Relaxed structures from a DFT study of these cases:
- a Zn vacancy near the interface of amorphous Al2O3 on amorphous InGaZn4O7
- a Zn vacancy with added H near the interface of amorphous Al2O3 on amorphous InGaZn4O7

They can include metastable forms and reference structures, such as a clean host or a free molecule. Learned potentials proposed many of the starting structures, and made any amorphous part.

A periodic cell (Al52Ga11HIn11O155Zn43, charge -1), relaxed in HSE06:
273
Lattice="11 0 0 0 11 0 0 0 25.5228" pbc="T T T"
Al 3.618 1.341 0.03
Zn 3.574 4.395 0.045
Zn 0.557 1.334 0.19
O 5.526 3.886 0.162
O 8.567 7.749 0.155
Al 10.677 4.584 0.333
Zn 2.222 6.979 0.375
Zn 5.081 8.613 0.351
Ga 6.638 0.473 0.497
Zn 10.514 7.912 0.468
O 6.998 9.706 0.553
In 7.553 5.796 0.662
O 3.196 8.835 0.758
Zn 8.633 2.23 1.433
O 2.99 5.61 1.42
O 5.983 7.187 1.391
O 3.982 1.82 1.691
O 10.449 1.512 1.827
O 6.876 1.31 2.107
O 7.79 3.908 2.058
O 10.869 4.455 2.115
O 0.87 7.588 2.115
In 7.752 8.417 2.089
In 5.74 3.154 2.266
Zn 4.464 6.497 2.385
O 8.556 6.514 2.505
Zn 1.358 5.687 2.579
Zn 2.395 8.881 2.621
Zn 10.789 10.847 2.808
O 9.562 9.326 2.889
O 1.726 10.662 2.962
Ga 3.086 0.922 3.063
Zn 0.353 2.752 3.145
O 4.877 4.833 3.288
In 8.957 4.783 3.617
Zn 10.525 7.715 3.621
O 3.808 7.89 3.631
O 6.971 9.555 3.602
O 2.2 2.417 3.78
Zn 6.329 0.612 3.879
O 4.425 10.982 3.877
O 5.586 2.511 4.358
O 1.992 5.431 4.429
Zn 5.331 8.89 4.448
Ga 8.658 9.968 4.546
In 3.449 3.821 4.64
O 10.225 3.316 4.681
O 10.302 0.105 4.769
Zn 5.782 5.649 4.813
O 10.009 6.202 4.936
O 0.916 8.326 4.936
Zn 2.603 7.291 5.088
O 7.605 4.971 5.274
O 7.712 0.364 5.353
Zn 0.94 10.241 5.401
O 6.351 7.309 5.525
O 8.985 8.512 5.606
In 0.412 4.781 5.707
Zn 4.321 0.381 5.778
Zn 9.453 1.535 5.882
Ga 8.124 6.811 5.895
O 4.665 4.588 6.077
O 2.453 0.166 6.237
In 6.477 3.173 6.19
O 5.218 9.692 6.22
O 1.86 3.543 6.628
In 10.692 7.844 6.693
O 3.248 7.742 6.847
O 5.455 1.389 7.03
Zn 6.764 10.711 6.981
Zn 1.59 1.63 7.051
O 8.219 2.399 7.128
Zn 5.342 8.068 7.213
O 0.631 6.078 7.393
O 0.701 9.473 7.439
Zn 2.773 9.56 7.501
O 10.751 1.446 7.556
O 8.834 6.91 7.66
Zn 4.7 5.065 7.965
O 6.273 4.003 8.193
Zn 2.36 6.78 8.245
Zn 9.738 2.816 8.513
Ga 1.999 3.84 8.479
O 5.54 6.723 8.511
O 7.01 9.591 8.537
Zn 4.308 1.167 8.58
Zn 0.017 10.822 8.629
Zn 7.044 2.332 8.799
O 2.65 2.146 8.866
Zn 7.287 5.605 8.916
O 3.928 10.273 8.913
Zn 10.247 5.664 8.97
O 3.125 5.12 9.112
O 8.807 4.412 9.249
O 0.437 3.957 9.39
In 8.549 8.363 9.43
O 9.598 10.15 9.82
O 2.363 7.778 9.853
O 5.722 1.406 9.95
O 10.477 7.279 9.962
Zn 5.824 10.188 10.037
O 8.609 2.014 10.076
O 1.307 0.016 10.152
O 7.479 6.944 10.406
Zn 5.562 7.282 10.381
In 2.937 9.614 10.687
Ga 8.615 0.382 10.901
In 2.239 1.735 10.952
Ga 8.477 3.683 11.047
Ga 0.988 7.322 10.971
Zn 3.468 5.152 11.218
O 6.663 3.921 11.322
O 4.821 8.852 11.258
Ga 5.468 2.506 11.39
Zn 0.503 4.356 11.353
Zn 10.987 10.227 11.369
O 7.19 10.438 11.416
O 3.759 3.219 11.507
O 9.716 4.785 11.765
O 3.468 0.311 11.857
O 1.673 5.847 11.992
O 4.946 6.146 11.953
O 1.121 8.842 12.005
O 9.858 0.461 12.246
O 0.817 2.628 12.175
Zn 6.603 5.406 12.67
H 8.977 7.752 12.75
O 8.438 2.604 12.891
O 9.258 8.672 12.875
Zn 4.725 7.824 12.986
O 5.643 1.662 13.128
Zn 7.551 9.616 13.072
Ga 10.198 2.084 13.158
Al 4.135 0.584 13.434
Zn 9.683 5.386 13.593
O 8.005 6.276 13.681
Zn 0.038 8.644 13.665
O 2.974 7.595 13.863
Zn 4.317 3.345 14.018
Al 1.974 6.129 14
Ga 7.109 2.484 14.124
Zn 1.593 2.72 14.14
O 2.717 4.495 14.201
O 0.205 6.746 14.21
O 6.288 8.341 14.157
O 3.226 1.731 14.299
O 10.523 3.826 14.342
O 6.177 4.126 14.308
O 4.203 10.04 14.364
O 0.167 1.35 14.492
O 7.149 10.659 14.67
O 1.225 9.705 14.819
Al 2.834 8.973 14.94
Al 7.546 7.33 15.01
Al 5.732 9.789 15.31
Al 0.344 0.057 15.572
O 7.774 1.914 15.783
O 8.996 7.856 15.911
Al 8.099 0.208 16.003
Al 5.876 4.807 16.034
O 4.327 5.74 16.007
O 1.79 6.045 15.96
Al 0.155 6.749 16.034
O 9.696 10.462 15.972
Al 10.736 3.828 16.062
Al 2.94 4.492 16.118
O 1.479 3.307 16.239
O 4.588 3.297 16.155
O 6.793 6.403 16.278
O 5.293 0.191 16.595
O 10.086 5.461 16.587
O 3.156 8.452 16.583
O 6.293 8.918 16.741
O 7.38 4.189 16.961
Al 9.72 9.005 16.981
O 0.909 0.567 17.075
Al 4.827 1.831 17.105
O 0.321 8.232 17.051
O 9.849 2.917 17.217
Al 3.496 6.522 17.41
Al 1.607 2.046 17.507
Al 7.961 2.588 17.513
Al 8.514 5.42 17.514
O 7.715 0.004 17.742
Al 6.397 7.483 17.822
Al 1.904 8.681 17.826
O 3.271 1.576 17.94
O 3.044 4.764 17.915
Al 6.052 10.271 18.005
O 6.16 2.366 18.207
O 4.993 6.595 18.458
O 7.754 6.62 18.593
O 2.396 7.223 18.622
O 9.483 9.456 18.682
O 2.204 10.057 18.845
O 1.084 2.974 18.91
O 8.796 1.916 19.056
Al 10.193 3.107 19.073
O 9.143 4.593 19.072
O 5.983 8.847 19.113
Al 8.923 0.158 19.235
Al 3.306 0.376 19.246
O 5.063 0.157 19.344
Al 2.494 4.206 19.465
Al 5.721 3.112 19.721
O 3.923 3.127 20.096
O 6.434 4.704 20.057
O 1.131 5.306 20.074
Al 8.175 5.635 20.142
Al 5.178 5.945 20.086
Al 9.997 8.518 20.067
O 0.723 8.428 20.157
O 10.661 0.267 20.27
Al 2.021 6.973 20.334
Al 1.167 10.163 20.426
O 9.337 7.002 20.462
O 3.558 5.59 20.637
Al 5.031 8.652 20.582
O 7.746 10.84 20.559
O 2.429 0.44 20.793
Al 6.09 0.362 20.875
O 10.524 3.044 20.923
O 3.305 8.337 20.981
O 5.877 2.086 21.149
O 5.843 7.165 21.198
Al 0.569 4.364 21.422
O 9.502 9.195 21.641
Al 10.734 1.447 21.661
O 5.287 9.997 21.663
Al 4.223 2.645 21.841
O 2.188 3.76 22.045
O 8.371 5.548 22.012
O 1.828 6.641 22.138
Al 9.024 7.298 22.183
Al 8.404 10.503 22.221
O 0.934 10.086 22.367
O 9.23 1.144 22.525
Al 3.273 5.339 22.507
Al 2.333 0.329 22.588
Al 2.972 8.065 22.748
O 3.94 1.159 22.772
O 4.701 4.084 22.817
O 1.053 1.634 22.926
O 6.83 0.334 22.979
O 10.78 4.814 22.958
O 7.631 7.924 23.007
Al 5.97 7.215 23.082
O 4.205 6.823 23.163
Al 8.947 4.59 23.336
O 10.434 7.495 23.258
O 7.549 3.382 23.395
Al 10.608 9.308 23.375
Al 5.058 10.56 23.382
Al 7.891 1.663 23.549
O 3.25 9.841 23.472
Al 0.813 6.36 23.656
Al 1.641 3.273 23.777
O 8.956 9.951 23.884
Al 6.034 4.214 23.994
O 2.268 5.091 24.084
O 5.747 8.864 24.07
O 6.532 5.872 24.201
O 1.931 7.864 24.215
Al 7.704 8.878 24.545
O 3.009 2.742 24.776
Al 2.113 9.567 24.993
O 5.045 0.405 25.067
O 0.385 3.163 25.096
O 9.07 4.742 25.113
O 0.292 9.529 25.082
O 8.003 1.46 25.267
O 2.171 0.323 25.445
O 0.334 6.154 25.422

A periodic cell (Al52Ga11HIn11O155Zn43, charge +1), relaxed in HSE06:
273
Lattice="11 0 0 0 11 0 0 0 25.5228" pbc="T T T"
O 2.192 0.32 0.016
Al 3.63 1.352 0.049
Zn 3.599 4.392 0.026
Zn 0.564 1.333 0.162
O 5.539 3.874 0.16
O 8.576 7.769 0.173
Al 10.698 4.588 0.333
Zn 2.27 6.963 0.346
Zn 10.536 7.911 0.389
Zn 5.11 8.632 0.383
Ga 6.657 0.498 0.496
In 7.586 5.826 0.65
O 7.013 9.73 0.588
O 3.223 8.836 0.772
Zn 8.65 2.275 1.411
O 3.037 5.61 1.416
O 6.047 7.195 1.43
O 4.005 1.844 1.708
O 10.463 1.532 1.828
O 6.909 1.339 2.113
O 7.798 3.964 2.05
O 10.897 4.465 2.119
O 0.914 7.584 2.074
In 7.781 8.444 2.111
In 5.756 3.168 2.259
Zn 4.508 6.489 2.377
Zn 1.406 5.684 2.551
O 8.707 6.577 2.55
Zn 2.413 8.862 2.614
Zn 10.754 10.872 2.784
O 9.581 9.329 2.963
Ga 3.123 0.931 3.062
Zn 0.385 2.768 3.135
O 1.735 10.66 3.054
O 4.913 4.837 3.313
Zn 10.524 7.644 3.484
In 8.977 4.795 3.61
O 3.858 7.883 3.623
O 7.019 9.537 3.677
O 2.221 2.409 3.807
Zn 6.385 0.59 3.856
O 4.464 10.969 3.857
O 5.588 2.484 4.377
O 2 5.437 4.426
Zn 5.34 8.896 4.46
In 3.473 3.833 4.639
Ga 8.721 9.95 4.624
O 10.248 3.359 4.675
O 10.351 0.108 4.79
Zn 5.817 5.666 4.834
O 1.016 8.357 4.814
O 10.001 6.286 5.011
Zn 2.688 7.262 5.075
Zn 1.147 10.318 5.095
O 7.636 4.951 5.275
O 7.747 0.363 5.386
O 6.42 7.308 5.576
Zn 4.377 0.43 5.742
In 0.426 4.799 5.704
Zn 9.482 1.531 5.89
Ga 8.196 6.799 5.915
O 8.99 8.585 5.856
O 4.691 4.6 6.087
O 2.504 0.178 6.204
In 6.503 3.161 6.166
O 5.144 9.665 6.245
In 10.863 7.923 6.52
O 1.876 3.567 6.625
O 3.333 7.653 6.854
Zn 6.744 10.652 6.936
Zn 1.612 1.643 6.978
O 5.511 1.354 7.064
O 8.263 2.43 7.151
Zn 5.45 8.027 7.255
O 0.594 6.13 7.381
Zn 2.899 9.536 7.408
O 10.781 1.473 7.528
O 0.861 9.372 7.529
O 8.684 6.732 7.76
Zn 4.701 5.042 7.978
O 6.251 3.917 8.186
Zn 2.342 6.781 8.234
Zn 9.748 2.807 8.534
Ga 2.022 3.82 8.473
O 6.936 9.445 8.461
Zn 0.076 10.817 8.478
Zn 4.301 1.15 8.582
O 5.67 6.648 8.598
Zn 7.027 2.214 8.739
Zn 7.327 5.475 8.729
O 2.645 2.125 8.852
Zn 10.238 5.668 8.895
O 3.954 10.242 8.927
O 3.127 5.113 9.117
In 8.566 8.339 9.221
O 0.418 3.977 9.335
O 8.798 4.393 9.393
O 9.572 10.132 9.664
O 5.737 1.359 9.95
O 2.353 7.713 9.873
Zn 5.758 10.098 9.982
O 1.303 0.026 10.072
O 8.664 1.892 10.1
O 10.375 7.184 10.089
Zn 5.472 7.185 10.427
O 7.511 7.106 10.554
In 2.918 9.574 10.667
Ga 8.562 0.245 10.859
In 2.209 1.708 10.949
Ga 0.972 7.266 10.975
Ga 8.405 3.526 11.061
Zn 0.001 10.084 11.078
Zn 0.483 4.32 11.271
Zn 3.433 5.093 11.258
O 4.783 8.783 11.268
O 7.137 10.314 11.337
Ga 5.423 2.445 11.388
O 6.635 3.85 11.39
H 7.968 6.998 11.398
O 3.724 3.168 11.459
O 3.41 0.265 11.86
O 1.101 8.822 11.947
O 9.717 4.355 12.009
O 1.611 5.79 11.995
O 4.915 6.095 11.999
O 0.79 2.616 12.169
O 9.739 10.853 12.352
Zn 6.489 5.269 12.803
O 8.395 2.266 12.879
O 9.375 9.549 12.922
Zn 4.669 7.802 13.027
O 5.586 1.603 13.114
Zn 7.372 9.655 13.082
Ga 10.15 2.605 13.297
Al 4.088 0.535 13.433
Zn 9.642 5.585 13.55
O 7.928 6.376 13.547
Zn 0.061 8.784 13.625
O 2.895 7.589 13.849
Al 1.897 6.105 13.97
Ga 7.069 2.321 14.143
Zn 4.314 3.294 14.125
O 0.107 6.881 14.1
Zn 1.622 2.642 14.162
O 2.712 4.47 14.164
O 6.27 8.387 14.152
O 3.227 1.678 14.347
O 0.043 1.439 14.388
O 6.203 4.038 14.353
O 4.175 10.007 14.369
O 10.438 4.046 14.461
O 7.053 10.756 14.678
O 1.233 9.814 14.787
Al 2.785 8.973 14.941
Al 7.524 7.352 14.982
Al 5.682 9.825 15.359
Al 0.279 0.155 15.502
O 7.776 1.932 15.826
O 1.589 5.97 15.821
O 9.042 7.895 15.794
Al 0.021 6.852 15.947
Al 8.059 0.221 16.025
O 4.274 5.759 15.992
O 9.66 10.505 15.952
Al 2.874 4.546 16.097
Al 5.855 4.812 16.073
O 1.477 3.309 16.217
O 4.585 3.312 16.192
Al 10.79 3.991 16.163
O 6.742 6.43 16.221
O 5.253 0.186 16.631
O 3.125 8.415 16.566
O 10.057 5.574 16.665
O 6.33 8.934 16.737
O 0.861 0.633 17.007
O 7.356 4.23 17.013
O 0.313 8.283 16.999
Al 9.71 9.048 16.954
Al 4.819 1.841 17.146
O 9.841 3.045 17.241
Al 1.602 2.061 17.504
Al 7.961 2.623 17.528
Al 3.543 6.543 17.456
Al 8.547 5.383 17.607
Al 6.411 7.485 17.815
Al 1.881 8.683 17.823
O 7.696 10.997 17.758
O 2.979 4.819 17.887
O 3.256 1.586 17.952
Al 6.045 10.274 18.036
O 6.164 2.375 18.228
O 5.034 6.551 18.452
O 7.767 6.634 18.583
O 2.414 7.247 18.63
O 9.475 9.457 18.665
O 2.175 10.081 18.812
O 1.083 3.002 18.897
O 8.819 1.913 19.027
Al 10.198 3.116 19.098
O 5.941 8.832 19.102
Al 8.92 0.16 19.238
Al 3.299 0.373 19.244
O 9.137 4.594 19.154
O 5.056 0.162 19.362
Al 2.49 4.23 19.453
Al 5.73 3.135 19.739
O 3.929 3.17 20.083
O 6.447 4.724 20.09
O 1.135 5.318 20.085
Al 5.19 5.959 20.112
O 0.715 8.433 20.134
Al 9.987 8.53 20.064
Al 8.159 5.658 20.19
O 10.655 0.267 20.265
Al 2.021 6.989 20.342
Al 1.16 10.168 20.415
O 9.313 7.027 20.479
O 3.561 5.623 20.639
Al 5.025 8.67 20.6
O 7.738 10.85 20.562
O 2.422 0.445 20.782
Al 6.085 0.384 20.898
O 10.548 3.035 20.934
O 3.295 8.367 20.988
O 5.867 2.107 21.16
O 5.85 7.187 21.211
Al 0.585 4.362 21.427
O 9.509 9.211 21.649
Al 10.745 1.438 21.669
O 5.292 10.008 21.683
Al 4.203 2.675 21.841
O 8.374 5.576 22.048
O 2.209 3.759 22.051
O 1.832 6.66 22.146
Al 9.026 7.323 22.204
Al 8.401 10.513 22.226
O 0.943 10.091 22.352
O 9.235 1.149 22.525
Al 3.285 5.363 22.514
Al 2.343 0.334 22.574
O 3.941 1.175 22.766
O 4.708 4.109 22.821
Al 2.968 8.091 22.756
O 1.062 1.628 22.942
O 6.832 0.354 22.985
O 10.797 4.822 22.959
O 7.632 7.947 23.025
Al 5.972 7.238 23.1
O 4.206 6.854 23.17
Al 8.969 4.596 23.342
O 10.438 7.516 23.282
O 7.566 3.399 23.399
Al 10.615 9.335 23.368
Al 5.061 10.583 23.396
Al 7.901 1.68 23.547
O 3.249 9.868 23.492
Al 0.819 6.368 23.652
Al 1.651 3.275 23.779
O 8.96 9.968 23.894
Al 6.048 4.228 23.994
O 2.283 5.101 24.087
O 5.758 8.887 24.1
O 6.524 5.892 24.225
O 1.933 7.885 24.226
Al 7.706 8.903 24.558
O 3.008 2.739 24.785
Al 2.129 9.582 25.015
O 5.059 0.426 25.08
O 0.389 3.166 25.094
O 9.088 4.754 25.122
O 0.303 9.566 25.079
O 8.021 1.48 25.267
O 0.354 6.154 25.419
